Relaxed crystal structures

Tl2NiGeO5 (P2/m), relaxed in r2SCAN+U:
{"group": "P2/m", "cell": {"a": 5.671, "b": 3.754, "c": 6.397, "beta": 115.82}, "sites": [["Tl", "1a", 0, 0, 0], ["Tl", "1d", 0.5, 0, 0], ["Ni", "1f", 0, 0.5, 0.5], ["Ge", "1h", 0.5, 0.5, 0.5], ["O", "1g", 0.5, 0, 0.5], ["O", "2n", 0.1335, 0.5, 0.2791], ["O", "2n", 0.3373, 0.5, 0.7066]]}

Tl2NiGeO5 (P21/m), relaxed in r2SCAN+U:
{"group": "P2_1/m", "cell": {"a": 5.116, "b": 5.993, "c": 17.114, "beta": 89.84}, "sites": [["Tl", "2e", 1.035, 0.25, 0.4431], ["Tl", "2e", 0.4789, 0.75, 0.428], ["Tl", "2e", 0.0211, 0.75, 0.072], ["Tl", "2e", 0.4769, 0.25, 0.0945], ["Ni", "4f", 0.0101, -0.0011, 0.2585], ["Ge", "2e", 0.4515, 0.25, 0.3083], ["Ge", "2e", 0.5826, 0.75, 0.2083], ["O", "2e", 0.7908, 0.25, 0.3105], ["O", "2e", 0.2401, 0.75, 0.2052], ["O", "2e", 0.2615, 0.25, 0.2208], ["O", "2e", 0.757, 0.75, 0.2983], ["O", "4f", 0.2815, 0.0203, 0.3519], ["O", "4f", 0.7409, 0.9801, 0.1628], ["O", "4f", 0.746, 0.0005, 0.4788]]}

Tl2NiGeO5 (C2/m), relaxed in r2SCAN+U:
{"group": "C2/m", "cell": {"a": 16.082, "b": 6.388, "c": 5.002, "beta": 106.91}, "sites": [["Tl", "4i", 0.0542, 0, 0.7764], ["Tl", "4i", 0.4337, 0, 0.6554], ["Ni", "4e", 0.25, 0.25, 0], ["Ge", "4i", 0.2096, 0, 0.5107], ["O", "4g", 0, 0.2531, 0], ["O", "4i", 0.1934, 0, 0.1477], ["O", "4i", 0.3064, 0, 0.8011], ["O", "8j", 0.1605, 0.2217, 0.6188]]}

Tl2NiGeO5 (P1), relaxed in r2SCAN+U:
{"group": "P1", "cell": {"a": 5.912, "b": 6.181, "c": 12.696, "alpha": 89.37, "beta": 79.88, "gamma": 119.32}, "sites": [["Ni", "1a", 0.167, 0.333, 0], ["Ni", "1a", 0.166, 0.8233, 0.0051], ["Ni", "1a", 0.6629, 0.811, 0.0042], ["O", "1a", 0.2776, 0.6234, 0.1033], ["O", "1a", 0.7827, 0.6304, 0.0991], ["O", "1a", 0.7858, 0.1432, 0.0937], ["O", "1a", 0.2967, 0.1438, 0.0914], ["Ge", "1a", 0.6014, 0.2984, 0.1422], ["O", "1a", 0.5188, 0.2503, 0.2808], ["Tl", "1a", 0.9106, 0.9718, 0.218], ["Ge", "1a", 0.2019, 0.581, 0.245], ["O", "1a", 0.0235, 0.2807, 0.3136], ["O", "1a", 0.0266, 0.7342, 0.302], ["O", "1a", 0.4899, 0.7364, 0.3023], ["Tl", "1a", 0.3091, 0.9302, 0.4326], ["Tl", "1a", 0.5937, 0.5051, 0.4246], ["Tl", "1a", -0.115, 0.2031, 0.5662], ["O", "1a", 0.0481, 0.0224, 0.9101], ["O", "1a", 0.5302, -0.0343, 0.9162], ["O", "1a", 0.0742, 0.5457, 0.9143], ["O", "1a", 0.5288, 0.5279, 0.9082], ["Ge", "1a", 0.1222, 0.0715, 0.7668], ["O", "1a", 0.4306, 0.0822, 0.72], ["O", "1a", 0.1435, 0.3592, 0.7203], ["O", "1a", 0.8684, 0.8603, 0.7025], ["Tl", "1a", 0.4394, 0.7175, 0.7824], ["Tl", "1a", 0.7327, 0.3393, 0.8473]]}

Tl2NiGeO5 (P21/m), relaxed in r2SCAN+U:
{"group": "P2_1/m", "cell": {"a": 5.281, "b": 5.8, "c": 16.765, "beta": 96}, "sites": [["Tl", "2e", 0.0199, 0.25, 0.0583], ["Tl", "2e", 0.0329, 0.25, 0.4148], ["Tl", "2e", 0.4683, 0.25, 0.9281], ["Tl", "2e", 0.597, 0.25, 0.5886], ["Ni", "2e", 0.3362, 0.25, 0.2419], ["Ni", "2e", 0.6737, 0.25, 0.7608], ["Ge", "4f", 0.1711, 0.0067, 0.7573], ["O", "2e", 0.0443, 0.25, 0.8188], ["O", "2e", 0.3003, 0.25, 0.6947], ["O", "2e", 0.7056, 0.25, 0.3012], ["O", "2e", 0.9684, 0.25, 0.1832], ["O", "4f", 0.1539, 0.002, 0.3041], ["O", "4f", 0.2559, 0.0001, 0.0018], ["O", "4f", 0.4887, 0.005, 0.8197]]}

Tl2NiGeO5 (P-1), relaxed in r2SCAN+U:
{"group": "P-1", "cell": {"a": 5.193, "b": 5.868, "c": 17.377, "alpha": 85.38, "beta": 102.14, "gamma": 89.67}, "sites": [["Ni", "2i", 0.5768, 0.9594, 0.2588], ["Ni", "2i", 1.0818, 0.2112, 0.2565], ["Ge", "2i", 0.5689, 0.4667, 0.2581], ["Ge", "2i", 1.0699, 0.7069, 0.2622], ["O", "2i", 0.7749, 0.2164, 0.3178], ["O", "2i", 0.2696, 0.9242, 0.3214], ["O", "2i", 0.7885, 0.6772, 0.3176], ["O", "2i", 0.2919, 0.4638, 0.3188], ["O", "2i", 0.3909, 0.2462, 0.1979], ["O", "2i", 0.8879, 0.9544, 0.1965], ["O", "2i", 0.3509, 0.7131, 0.1996], ["O", "2i", 0.8554, 0.4902, 0.1966], ["Tl", "2i", 0.0071, 0.7378, 0.083], ["Tl", "2i", 0.605, 0.2274, 0.092], ["Tl", "2i", 0.9634, 0.2661, 0.4357], ["Tl", "2i", 0.456, 0.762, 0.435], ["O", "2i", 0.2523, 0.0043, 0.5028], ["O", "2i", 0.2499, 0.5, 0.5001]]}

Tl2NiGeO5 (P-1), relaxed in r2SCAN+U:
{"group": "P-1", "cell": {"a": 5.34, "b": 7.919, "c": 14.094, "alpha": 93.75, "beta": 100.12, "gamma": 109.2}, "sites": [["Tl", "2i", 0.004, 0.1608, 0.4101], ["Tl", "2i", 0.099, 0.3085, 0.9977], ["Tl", "2i", 0.3201, 0.6468, 0.4099], ["Tl", "2i", 0.3955, 0.8722, 0.8277], ["Ni", "2i", 0.191, 0.4605, 0.7933], ["Ni", "2i", 0.4073, 0.7251, 0.1953], ["Ge", "2i", 0.0226, 0.926, 0.2059], ["Ge", "2i", 0.2261, 0.3397, 0.2129], ["O", "2i", 0.0354, 0.6398, 0.7206], ["O", "2i", 0.0348, 0.8705, 0.8801], ["O", "2i", 0.0888, 0.494, 0.1177], ["O", "2i", 0.1285, 0.7622, 0.2743], ["O", "2i", 0.2417, 0.8894, 0.1171], ["O", "2i", 0.2506, 0.0529, 0.733], ["O", "2i", 0.2732, 0.2668, 0.8765], ["O", "2i", 0.2902, 0.1456, 0.2752], ["O", "2i", 0.4678, 0.3396, 0.125], ["O", "2i", 0.4998, 0.4585, 0.7213]]}

Tl2NiGeO5 (P1), relaxed in r2SCAN+U:
{"group": "P1", "cell": {"a": 5.796, "b": 5.823, "c": 35.2, "alpha": 89.71, "beta": 89.77, "gamma": 119.85}, "sites": [["Tl", "1a", 0.533, 0.817, 0.0154], ["O", "1a", 0.5886, 0.5169, 0.0604], ["O", "1a", 0.8261, 0.1731, 0.0603], ["O", "1a", 0.1693, 0.7535, 0.059], ["Ge", "1a", 0.8625, 0.4811, 0.0716], ["Tl", "1a", 0.1933, 0.1437, 0.0932], ["Tl", "1a", 0.5241, 0.8098, 0.1155], ["O", "1a", 0.8713, 0.4871, 0.1233], ["Ge", "1a", 0.8601, 0.4767, 0.1725], ["O", "1a", 0.1606, 0.4925, 0.1881], ["O", "1a", 0.8406, 0.7585, 0.188], ["O", "1a", 0.5758, 0.1744, 0.1874], ["Tl", "1a", 0.1919, 0.1402, 0.2091], ["Tl", "1a", 0.5241, 0.8044, 0.2276], ["O", "1a", 0.8882, 0.1233, 0.2545], ["O", "1a", 0.2032, 0.8499, 0.2545], ["O", "1a", 0.4765, 0.4371, 0.2546], ["Tl", "1a", 0.8556, 0.4693, 0.2756], ["Tl", "1a", 0.1864, 0.1334, 0.3022], ["O", "1a", 0.1408, 0.4649, 0.324], ["O", "1a", 0.8535, 0.7553, 0.324], ["O", "1a", 0.5629, 0.1769, 0.3241], ["Tl", "1a", 0.5177, 0.7981, 0.3444], ["Tl", "1a", 0.8496, 0.4622, 0.371], ["O", "1a", 0.2268, 0.8051, 0.3937], ["O", "1a", 0.5044, 0.4964, 0.3936], ["O", "1a", 0.8136, 1.0823, 0.3938], ["Tl", "1a", 0.1812, 0.1272, 0.4185], ["Tl", "1a", 0.512, 0.7912, 0.4381], ["O", "1a", 0.1268, 0.4368, 0.4611], ["O", "1a", 0.8628, 0.7585, 0.4614], ["O", "1a", 0.5401, 0.1737, 0.461], ["Ge", "1a", 0.8419, 0.4551, 0.475], ["O", "1a", 0.8372, 0.4488, 0.5255], ["Tl", "1a", 0.1721, 0.1193, 0.5284], ["Tl", "1a", 0.5045, 0.7851, 0.5381], ["Ge", "1a", 0.8355, 0.4487, 0.5765], ["O", "1a", 0.1678, 0.1138, 0.5967], ["O", "1a", 0.6671, 1.1127, 0.5896], ["O", "1a", 0.1713, 0.6166, 0.5895], ["O", "1a", 0.6671, 0.6167, 0.5894], ["Ni", "1a", 0.3332, 0.4463, 0.6247], ["Ni", "1a", 0.8332, 0.9465, 0.6247], ["Ni", "1a", 0.3332, 0.9465, 0.6248], ["O", "1a", 0.4981, 0.7782, 0.6579], ["O", "1a", 0.9967, 0.7751, 0.6588], ["O", "1a", 0.5011, 0.2796, 0.6587], ["O", "1a", 0.9967, 0.2796, 0.6587], ["Ge", "1a", 0.8308, 0.4441, 0.6765], ["Ni", "1a", 0.1636, 0.1106, 0.6924], ["Ge", "1a", 0.4958, 0.7758, 0.7092], ["O", "1a", 0.8284, 0.4418, 0.7266], ["O", "1a", 0.329, 0.4432, 0.726], ["O", "1a", 0.8277, 0.9422, 0.7259], ["O", "1a", 0.3294, 0.9422, 0.7259], ["Ni", "1a", 0.9919, 0.7705, 0.7602], ["Ni", "1a", 0.4949, 0.2747, 0.7608], ["Ni", "1a", 0.9929, 0.2747, 0.7608], ["O", "1a", 0.1546, 0.0975, 0.7932], ["O", "1a", 0.662, 0.1123, 0.7945], ["O", "1a", 1.1569, 0.6058, 0.7946], ["O", "1a", 0.6605, 0.6058, 0.7946], ["Ge", "1a", 0.493, 0.7753, 0.8108], ["Ni", "1a", 0.8283, 0.4468, 0.8316], ["Ge", "1a", 0.145, 0.0809, 0.8433], ["O", "1a", 0.4987, 0.7892, 0.8598], ["O", "1a", 0.9897, 0.7719, 0.8661], ["O", "1a", 0.4726, 0.2692, 0.8619], ["O", "1a", 1.0052, 0.2695, 0.8619], ["Tl", "1a", 0.3475, 0.4875, 0.9073], ["Tl", "1a", 0.9893, 0.771, 0.9344], ["Tl", "1a", 0.6572, 0.1074, 0.9064]]}

Tl2NiGeO4 (P-1), relaxed in r2SCAN+U:
{"group": "P-1", "cell": {"a": 5.055, "b": 5.935, "c": 9.085, "alpha": 82.01, "beta": 79.42, "gamma": 90.51}, "sites": [["Ni", "2i", 0.2544, 0.8797, 0.4925], ["Ge", "2i", 0.2448, 0.3701, 0.5024], ["O", "2i", 0.136, 0.1686, 0.384], ["O", "2i", 0.6448, 0.8808, 0.3757], ["O", "2i", 0.1173, 0.6294, 0.3853], ["O", "2i", 0.6099, 0.4172, 0.3847], ["Tl", "2i", 0.9143, 0.2084, 0.1781], ["Tl", "2i", 0.4903, 0.7091, 0.1712]]}

Tl2NiGeO5 (P21), relaxed in r2SCAN+U:
{"group": "P2_1", "cell": {"a": 5.873, "b": 5.203, "c": 16.875, "beta": 94.01}, "sites": [["Ni", "2a", 0.5759, 0.5809, 0.2617], ["Ni", "2a", 0.8268, 0.082, 0.2581], ["Ge", "2a", 0.0794, 0.5758, 0.2544], ["Ge", "2a", 0.3228, 0.0716, 0.2558], ["O", "2a", 0.8605, 0.7311, 0.3177], ["O", "2a", 0.5664, 0.2316, 0.318], ["O", "2a", 0.3148, 0.7532, 0.3163], ["O", "2a", 0.1093, 0.2565, 0.3146], ["O", "2a", 0.8305, 0.4343, 0.1944], ["O", "2a", 0.5488, 0.9284, 0.1984], ["O", "2a", 0.2984, 0.4023, 0.193], ["O", "2a", 0.0789, 0.9055, 0.1951], ["Tl", "2a", 0.5264, 0.6477, 0.089], ["Tl", "2a", 0.0083, 0.2088, 0.0854], ["Tl", "2a", 0.47, 0.2974, 0.4353], ["Tl", "2a", 0.0042, 0.796, 0.4349], ["O", "2a", 0.7562, 0.5417, 0.4978], ["O", "2a", 0.7432, 0.0416, 0.4972]]}
